Relaxed surfaces of GeS2 (I-42d)

Miller indices refer to the conventional cell with roughly a = 5.7 Å, c = 9.1 Å. A slab's termination, or an adsorbate's site, needn't be the most stable one. Unless it was free, the lattice is the bulk crystal's, which may come from another functional.

A (100) slab (10 Ge and 20 S atoms), relaxed in r2SCAN with the first 12 atoms held:
30
Lattice="5.676 0 0 0 9.0182 0 0 0 27.9667" pbc="T T F"
Ge 0 0 11.207
Ge 2.838 2.255 11.207
S 1.419 1.127 12.503
S 4.134 3.382 12.626
S 4.38 7.891 12.626
S 1.419 5.636 12.749
Ge 2.838 4.509 14.045
Ge 0 6.764 14.045
S 4.257 5.636 15.341
S 1.542 3.382 15.464
S 1.296 7.891 15.464
S 4.257 1.127 15.587
S 4.19 4.626 6.581
S 4.279 6.696 6.601
S 1.394 5.625 7.317
Ge 2.939 4.664 8.505
Ge 5.549 6.621 8.509
S 1.648 3.218 9.599
S 1.186 8.049 9.6
S 4.256 1.127 9.933
S 4.242 5.642 10.007
Ge 0.018 0.025 16.867
Ge 2.877 2.3 16.898
S 1.441 1.132 18.176
S 4.08 3.44 18.334
S 4.357 7.957 18.338
S 1.683 5.873 18.515
Ge 5.434 6.304 19.261
Ge 2.586 4.178 20.008
S 4.418 5.482 20.946
